Relaxed structures: amorphous Y55Zr30Nb15 oxide

A learned potential made each cell by melting and quenching, and DFT then relaxed it at 0 K.

A cell of the glass, with its volume free (Nb5O63Y19Zr11), relaxed in r2SCAN+rVV10:
98
Lattice="10.8248 0 0 0 10.8248 0 0 0 10.8248" pbc="T T T"
O 9.789 3.831 0.051
O 10.258 9.526 0.158
O 5.89 9.924 0.15
O 1.709 6.684 0.423
O 5.73 1.8 0.507
O 2.502 1.292 0.564
O 2.082 4.207 0.607
O 9.322 1.145 0.682
Zr 0.572 0.371 0.786
Y 8.551 5.831 1
Y 8.115 10.028 0.982
Nb 3.276 5.843 1.097
Zr 0.363 8.11 1.184
O 1.872 9.607 1.192
O 6.384 6.373 1.349
Y 3.959 10.486 1.303
O 4.245 7.523 1.359
O 7.442 3.78 1.54
Zr 9.463 2.838 1.837
O 4.366 4.175 1.763
Zr 2.642 2.785 1.976
O 0.593 2.152 2.1
O 9.52 7.475 2.118
O 6.91 0.402 2.643
O 4.003 1.479 2.712
Y 6.11 2.403 2.687
O 9.716 4.748 2.658
O 10.369 10.39 2.658
Nb 5.913 7.415 2.835
O 7.259 8.762 2.819
O 2.671 5.957 2.941
O 4.784 9.216 3.185
O 0.8 8.126 3.361
O 8.468 2.472 3.589
Y 0.686 5.18 3.773
O 7.231 6.398 3.874
O 2.321 10.383 3.915
O 2.348 3.414 3.954
Y 2.972 8.228 4.032
Y 8.876 7.911 4.194
Nb 0.452 9.955 4.243
O 4.785 6.794 4.319
Zr 6.262 10.324 4.262
Y 8.173 4.514 4.409
O 5.874 3.599 4.546
Y 3.906 4.792 4.783
O 4.924 0.848 5.114
Y 2.778 1.445 5.081
O 9.673 6.131 5.126
O 10.515 3.743 5.306
O 9.601 9.781 5.275
O 0.633 0.791 5.382
Y 9.456 1.769 5.481
O 6.934 8.838 5.533
O 7.38 0.788 5.566
O 1.542 5.957 5.597
O 1.189 8.77 5.844
O 3.875 8.739 6.081
Zr 5.974 2.26 6.214
O 4.052 3.192 6.431
O 7.823 3.327 6.367
Y 5.66 7.305 6.641
Zr 10.645 5.248 6.716
O 3.724 6.056 6.826
Zr 2.173 7.463 7.086
O 2.614 0.703 7.275
Y 7.895 10.125 7.251
O 6.03 5.111 7.427
O 9.486 0.854 7.469
Y 0.543 10.433 7.472
O 5.777 0.51 7.724
O 8.954 6.207 7.67
Zr 3.921 9.962 7.785
O 0.88 6.361 8.136
O 9.947 3.893 8.183
Zr 4.011 4.514 8.166
Zr 7.832 4.493 8.179
O 7.193 8.102 8.223
O 9.74 8.997 8.182
O 2.128 9.097 8.326
O 4.648 8.186 8.462
O 2.147 3.907 8.566
Nb 8.916 7.613 9.054
Y 2.612 1.836 9.23
O 4.681 2.834 9.157
O 7.255 2.8 9.202
Y 9.354 1.912 9.389
O 7.733 0.148 9.553
O 0.581 0.941 9.558
O 4.085 0.115 9.653
Nb 5.96 0.836 9.744
O 7.333 5.585 9.845
Y 0.62 4.965 9.92
O 4.33 5.582 10.105
Y 5.818 7.633 10.206
O 10.08 6.701 10.368
O 7.94 8.08 10.674
Y 5.917 4.038 10.788

A cell of the glass, with its volume free (Nb6O65Y20Zr10), relaxed in r2SCAN+rVV10:
101
Lattice="11.077 0 0 0 11.077 0 0 0 11.077" pbc="T T T"
O 4.304 11.073 0.074
Y 7.624 4.432 0.277
O 9.783 0.302 0.391
O 6.797 0.578 0.546
Y 4.505 4.958 0.728
O 7.701 9.236 0.71
O 1.453 0.687 0.818
O 6.008 3.037 0.763
O 8.699 6.354 0.804
O 0.156 9.115 0.95
O 2.738 9.116 1.072
O 5.183 8.457 1.189
O 8.644 2.869 1.349
Y 10.775 7.059 1.317
Y 10.645 2.048 1.492
Y 3.314 1.831 1.875
O 3.027 6.142 1.881
O 6.158 5.456 2.102
Zr 6.289 10.046 2.104
Zr 7.125 1.922 2.218
Zr 1.275 10.168 2.311
Zr 3.612 7.919 2.507
O 5.258 0.891 2.75
O 1.375 2.848 2.782
O 4.002 3.76 2.821
Y 7.752 6.734 2.817
O 7.8 0.138 3.028
O 0.294 5.973 3.064
O 9.669 7.928 3.413
O 2.545 0.426 3.474
Y 2.088 4.819 3.489
O 1.916 8.592 3.485
O 10.911 10.921 3.488
O 7.16 8.739 3.557
O 4.769 9.455 3.685
O 9.806 2.234 3.757
O 7.286 3.239 3.799
O 9.115 5.231 3.839
Y 5.507 4.495 4.209
Y 9.051 9.917 4.332
O 4.004 7.01 4.424
Y 0.877 1.57 4.509
Nb 9.024 3.599 4.721
O 6.645 6.306 4.732
Nb 10.479 6.726 4.713
Y 4.429 0.399 4.788
Zr 5.722 8.028 4.959
O 1.179 6.101 5.374
O 11.005 3.678 5.498
O 5.4 2.435 5.618
O 2.733 4.231 5.639
Y 2.258 8.078 5.67
O 10.941 8.324 5.741
O 2.763 1.607 6.076
O 9.345 6.297 6.183
O 6.174 10.999 6.202
O 7.942 3.608 6.327
O 8.937 1.264 6.415
O 8.269 9.143 6.371
O 3.012 10.073 6.36
O 0.501 0.441 6.469
Nb 1.153 4.584 6.757
O 5.122 8.539 6.773
Zr 6.902 1.738 6.904
Y 4.107 3.353 7.203
O 5.171 5.298 7.277
Nb 2.422 0.368 7.443
O 2.942 7.096 7.477
Nb 10.376 1.373 7.626
Zr 9.558 7.936 7.612
Zr 6.729 9.584 7.706
Y 7.362 5.097 7.937
O 0.408 5.921 7.857
O 10.967 3.154 7.991
O 6.881 7.346 8.011
O 6.021 2.894 8.297
O 2.281 4.019 8.254
Zr 4.803 6.991 8.32
O 3.67 1.34 8.516
O 6.889 0.395 8.746
O 11.073 8.761 8.667
O 1.076 0.845 8.809
O 9.652 0.416 8.976
O 9.043 6.528 8.994
O 8.352 9.196 9.087
Y 1.637 7.36 9.21
O 2.535 9.649 9.407
O 8.427 3.92 9.457
Y 10.41 4.813 9.547
O 5.529 8.991 9.469
Y 1.835 2.584 9.902
Y 5.412 1.678 10.129
O 6.098 5.706 10.093
O 3.686 7.208 10.106
Y 0.339 10.383 10.243
Y 7.432 7.558 10.307
Zr 8.204 10.786 10.481
Nb 3.965 9.311 10.634
O 0.584 6.217 10.684
O 0.173 3.307 10.945
O 3.587 3.018 11.007

A cell of the glass, with its volume free (Nb5O63Y19Zr11), relaxed in r2SCAN+rVV10:
98
Lattice="11.0028 0 0 0 11.0028 0 0 0 11.0028" pbc="T T T"
O 2.069 1.097 0.234
Y 9.525 4.271 0.181
O 9.379 7.011 0.254
O 3.566 8.628 0.271
O 9.5 10.464 0.254
O 1.748 6.339 0.416
Y 1.844 9.873 0.431
Zr 7.711 0.662 0.725
O 5.947 7.279 0.726
O 5.734 0.85 0.914
O 7.332 5.065 0.932
O 8.246 2.592 1.131
Zr 3.786 6.737 1.178
Y 5.408 9.454 1.199
O 7.783 8.946 1.539
O 0.692 3.464 1.7
Nb 1.865 2.048 1.834
O 3.758 2.483 1.829
Y 5.986 3.502 1.798
Zr 7.88 6.783 1.824
O 0.838 8.825 2.041
O 3.353 10.561 2.194
Y 0.359 6.419 2.293
O 9.522 4.897 2.388
O 4.69 5.226 2.402
O 0.332 0.858 2.546
O 8.581 0.561 2.595
Y 9.807 9.525 2.614
O 2.511 6.708 2.856
Y 9.697 2.71 2.977
O 9.519 7.465 3.008
O 4.604 8.011 3.032
O 6.066 10.428 3.319
Zr 4.361 0.742 3.521
O 6.183 1.976 3.665
O 7.138 6.626 3.693
O 2.375 1.643 3.78
Y 2.445 8.83 3.779
Zr 4.06 6.047 4.183
Nb 7.647 0.289 4.312
O 0.184 6.023 4.416
Y 6.284 8.475 4.375
O 8.258 9.563 4.518
Zr 0.573 0.678 4.613
Y 9.092 5.748 4.616
O 8.49 3.491 4.742
O 0.273 2.804 4.836
O 0.431 9.723 4.831
O 9.494 0.994 4.93
O 2.735 4.715 4.884
O 3.734 10.378 4.892
O 5.501 4.77 5.219
Zr 2.374 2.917 5.545
O 2.681 7.36 5.455
O 4.181 1.911 5.744
O 5.163 7.224 5.701
Y 6.244 2.763 5.804
O 6.759 0.466 5.944
O 1.678 0.981 6.315
Zr 9.711 2.819 6.327
Y 1.148 5.863 6.285
O 7.908 6.38 6.516
O 10.037 4.746 6.696
Nb 6.154 5.851 6.723
Zr 3.617 0.121 6.978
O 7.971 2.397 7.222
O 1.591 3.684 7.199
Y 0.198 9.525 7.239
O 10.867 7.465 7.351
Y 3.708 7.921 7.358
O 2.33 9.583 7.374
O 5.049 9.74 7.452
O 6.095 4.176 7.674
O 10.389 1.25 7.757
O 5.316 6.644 8.183
Y 6.864 10.688 8.182
O 2.385 6.324 8.279
Y 9.451 6.133 8.354
O 5.644 1.439 8.56
O 9.044 9.854 8.616
O 3.081 1.01 8.705
Y 1.322 2.194 8.757
Zr 7.06 2.88 9.004
O 7.734 7.322 9.166
O 8.246 4.504 9.428
O 0.594 10.422 9.496
Nb 10.018 0.473 9.554
O 0.151 5.01 9.634
O 8.083 1.191 9.724
Nb 2.074 5.34 9.839
O 2.594 3.51 9.986
Y 6.192 5.799 10.092
O 10.554 2.106 10.294
O 6.76 9.937 10.343
Y 4.2 1.869 10.393
Zr 8.396 8.697 10.395
O 5.755 3.429 10.534
O 4.005 5.683 10.481

A cell of the glass, with its volume free (Nb5O63Y19Zr11), relaxed in r2SCAN+rVV10:
98
Lattice="11.0211 0 0 0 11.0211 0 0 0 11.0211" pbc="T T T"
Zr 9.552 4.544 0.027
O 2.512 4.645 0.348
Y 6.755 7.373 0.614
O 7.585 0.725 0.686
O 8.918 8.995 0.674
Y 3.664 2.685 0.861
O 4.599 6.695 0.93
O 0.057 3.392 1.108
O 8.257 3.443 1.117
Y 5.433 10.823 1.087
Nb 3.012 7.844 1.303
O 1.327 9.121 1.258
O 5.746 3.142 1.538
O 10.474 5.878 1.491
Y 9.748 1.661 1.574
O 0.849 0.621 1.841
O 4.06 9.178 1.893
Zr 1.182 4.726 2.063
O 3.994 1.002 2.288
O 8.002 7.006 2.295
O 2.159 6.693 2.525
O 6.713 9.662 2.7
Zr 8.682 8.861 2.786
O 2.463 3.302 2.939
Zr 7.031 3.215 3.048
Zr 0.664 10.016 3.058
O 10.61 8.228 3.187
O 9.7 10.767 3.211
O 9.07 2.713 3.476
O 6.974 1.12 3.658
Y 9.323 5.944 3.783
Zr 3.565 1.945 4.026
O 0.349 4.958 3.95
O 5.298 2.983 4.194
O 7.278 4.998 4.172
Nb 6.235 10.505 4.361
O 1.879 9.314 4.451
Y 1.264 7.142 4.64
O 8.141 8.006 4.619
O 4.579 0.229 4.917
O 1.627 1.02 4.889
Y 8.981 1.121 4.915
O 5.595 8.86 5.126
Y 6.26 6.798 5.162
O 3.596 7.218 5.236
Y 1.156 3.484 5.578
O 10.308 6.983 5.657
O 7.545 10.571 5.773
O 3.311 2.935 5.876
Y 3.615 9.391 5.863
O 1.857 5.474 6.052
O 10.507 1.971 6.205
Y 5.437 3.377 6.299
O 10.421 10.375 6.305
O 7.573 2.206 6.408
Nb 0.881 0.52 6.549
O 5.083 5.484 6.633
Y 8.953 8.667 6.592
Nb 3.344 6.266 6.911
O 7.081 7.351 7.217
O 1.586 7.646 7.194
O 8.73 5.19 7.253
O 2.236 10.335 7.365
O 0.223 4.02 7.509
Zr 6.819 0.655 7.571
Y 10.985 6.122 7.573
O 5.086 10.48 7.678
O 1.535 1.734 7.854
Y 9.203 3.083 7.867
O 3.962 7.907 7.877
O 5.395 2.053 7.993
O 7.814 9.897 8.376
O 2.85 5.287 8.549
O 9.371 7.446 8.518
Y 5.901 8.692 8.601
Nb 7.89 6.136 8.66
Y 3.62 0.925 8.765
Zr 2.135 8.738 8.849
O 7.944 1.346 9.091
O 7.829 4.297 9.415
Y 1.192 3.582 9.491
O 6.031 6.563 9.572
O 0.422 9.216 9.702
O 10.147 3.03 9.818
O 0.009 5.626 9.832
O 2.952 10.195 10.022
O 4.788 3.878 10.182
Zr 4.029 5.616 10.223
Zr 8.374 10.559 10.331
O 2.121 1.708 10.463
Y 6.66 2.685 10.542
O 2.574 7.429 10.456
O 4.922 1.203 10.578
O 8.486 6.398 10.609
O 10.208 0.322 10.748
O 6.404 9.338 10.657
Y 10.495 7.552 10.924
Zr 1.17 10.941 10.985

A cell of the glass, with its volume free (Nb6O65Y20Zr10), relaxed in r2SCAN+rVV10:
101
Lattice="11.0363 0 0 0 11.0363 0 0 0 11.0363" pbc="T T T"
O 7.862 5.807 0.087
Y 5.813 3.905 0.169
O 2.705 10.795 0.288
O 10.024 3.212 0.476
Zr 0.894 9.779 0.554
O 1.826 2.809 0.844
O 10.421 5.818 0.849
Y 3.254 6.641 0.778
Y 7.414 10.286 1.041
Y 4.33 0.775 1.521
Zr 8.797 4.497 1.564
O 4.192 4.685 1.594
O 1.627 5.421 1.734
O 9.851 8.322 1.702
O 4.728 7.971 1.841
Y 10.934 1.705 1.907
O 1.625 8.097 1.876
O 6.34 0.87 1.994
O 8.986 0.4 2.209
O 6.921 3.827 2.212
O 0.634 10.633 2.444
Nb 2.51 3.8 2.489
Zr 0.13 6.787 2.572
O 9.415 2.998 2.947
O 3.794 2.39 3.052
O 9.391 5.645 3.131
Y 7.589 1.893 3.374
O 0.973 3.191 3.406
O 3.762 10.792 3.392
O 6.773 9.381 3.454
Nb 5.406 8.041 3.559
Y 5.332 4.395 3.721
O 6.312 6.476 3.661
Y 2.125 9.422 3.664
Y 9.581 9.992 3.692
O 3.222 4.847 3.963
O 0.077 8.473 4.118
O 0.587 6.083 4.423
O 3.623 7.906 4.528
Y 10.304 4.174 4.598
Zr 3.919 1.132 4.872
O 8.119 0.392 4.992
O 5.645 2.392 5.008
O 8.375 3.006 5.428
O 8.777 8.565 5.396
O 10.565 0.043 5.454
Y 2.468 5.913 5.644
O 2.314 1.992 5.73
O 2.309 10.32 5.676
O 5.908 5.03 5.796
Nb 10.573 7.703 5.776
O 5.862 8.205 5.784
Zr 6.828 9.988 5.766
O 4.99 10.778 5.912
O 9.6 6.071 6.071
Y 7.395 6.628 6.082
O 10.731 2.562 6.26
Nb 9.241 1.372 6.362
O 1.358 7.686 6.417
Y 3.8 8.865 6.686
Zr 6.588 3.411 6.765
O 3.123 4.119 6.774
O 0.658 4.773 6.806
Nb 1.55 3.008 7.134
Zr 0.85 10.63 7.062
O 10.578 8.883 7.383
O 7.852 4.823 7.633
O 3.417 6.668 7.582
O 7.143 10.392 7.612
O 7.847 1.918 7.708
O 9.936 0.428 7.941
Zr 9.826 4.973 7.91
O 1.395 1.265 8.07
O 7.854 7.55 8.052
O 5.311 3.382 8.332
O 2.244 9.575 8.272
Zr 3.694 4.935 8.614
Y 8.785 9.553 8.702
Y 1.33 7.605 8.794
O 4.934 8.576 8.829
O 4.038 0.317 8.894
O 10.583 3.434 8.88
O 2.227 3.49 9.006
Y 6.173 1.183 9.332
O 10.464 6.251 9.273
Y 6.513 7.128 9.633
Y 9.346 1.818 9.856
O 2.241 5.859 9.934
Nb 3.911 9.751 9.861
Y 2.408 1.551 10.03
O 4.945 5.676 10.102
O 8.032 0.082 10.159
O 10.777 8.752 10.174
O 7.401 2.7 10.41
O 2.568 8.446 10.525
Y 0.68 4.45 10.64
O 7.833 8.523 10.652
O 4.526 2.156 10.822
O 0.174 0.577 10.905
Zr 9.439 7.326 10.981
O 5.352 10.293 11.002

A cell of the glass, with its volume free (Nb5O66Y21Zr11), relaxed in r2SCAN+rVV10:
103
Lattice="11.1657 0 0 0 11.1657 0 0 0 11.1657" pbc="T T T"
Y 8.509 2.281 0.085
O 9.497 9.132 0.089
O 3.224 9.567 0.391
Nb 1.255 10.136 0.379
Y 0.724 2.187 0.607
O 4.422 7.241 0.562
Y 6.497 6.032 0.667
Zr 7.517 9.684 0.678
O 0.798 4.907 0.763
Y 4.147 0.593 0.96
O 7.57 3.996 1.175
O 9.4 6.48 1.16
O 0.884 8.472 1.195
O 5.706 10.327 1.317
O 0.235 0.047 1.549
Nb 3.879 3.683 1.542
Y 2.136 6.639 1.458
O 10.178 2.756 1.738
O 5.18 2.338 1.921
O 7.868 1.376 1.991
O 2.545 2.25 1.99
O 6.585 7.989 1.986
Zr 4.64 8.692 2.011
O 5.246 4.914 2.194
Y 10.191 8.244 2.413
O 8.56 9.806 2.439
Y 10.309 4.869 2.497
O 2.859 4.715 2.824
O 3.527 10.703 2.839
Zr 7.104 2.993 2.925
O 3.044 7.876 2.989
Y 9.589 0.509 3.21
O 0.582 6.657 3.153
O 8.556 4.318 3.863
Y 7.299 8.767 4.021
Y 1.746 2.442 4.093
O 5.149 9.054 4.13
O 8.917 7.349 4.156
O 0.077 9.147 4.22
Zr 4.416 5.028 4.274
O 5.764 6.499 4.329
O 11.06 1.465 4.507
O 5.74 3.463 4.522
O 0.337 4.154 4.479
Zr 1.598 7.889 4.463
O 8.19 1.755 4.596
Nb 4.112 10.658 4.567
O 8.64 10.211 5.131
O 5.709 0.322 5.17
O 2.995 0.909 5.283
O 3.074 6.387 5.253
Y 9.797 3.067 5.396
O 3.105 3.672 5.422
Y 7.615 5.775 5.353
O 3.037 9.335 5.565
Y 4.738 7.648 5.995
Y 9.867 8.495 6.01
Y 4.773 2.231 6.224
Y 1.494 5.073 6.198
O 6.962 7.953 6.23
Zr 7.833 0.546 6.257
O 0.757 7.248 6.286
O 5.419 5.384 6.636
O 8.143 4.083 6.823
O 9.309 6.388 6.773
Y 2.029 10.766 7.089
O 9.497 1.308 7.25
O 10.891 4.02 7.294
O 0.036 9.82 7.297
O 6.541 1.58 7.455
O 1.388 1.505 7.823
O 4.079 0.497 7.881
O 7.582 10.327 7.868
O 4.388 3.319 8.102
Nb 9.164 4.987 8.077
O 2.591 5.322 8.247
Nb 4.601 5.172 8.336
O 4.791 7.293 8.276
Y 0.74 8.041 8.446
Y 7.045 8.171 8.408
Zr 10.823 2.281 8.51
O 2.652 9.082 8.469
O 9.419 8.367 8.631
Zr 5.924 0.285 8.924
O 8.085 6.052 9.239
Y 9.57 10.503 9.169
Y 3.084 2.017 9.258
O 10.825 6.12 9.328
O 9.349 3.57 9.45
O 5.474 9.526 9.498
O 1.117 3.139 9.782
O 5.548 5.268 9.89
Zr 3.851 8.313 9.861
O 0.477 9.8 9.93
Zr 1.316 5.132 9.998
O 10.351 1.233 10.21
O 5.004 1.398 10.299
O 2.137 7.008 10.299
O 7.703 0.104 10.432
Zr 9.32 7.267 10.454
O 7.332 7.929 10.685
O 2.216 0.695 10.914
O 3.294 4.007 10.982
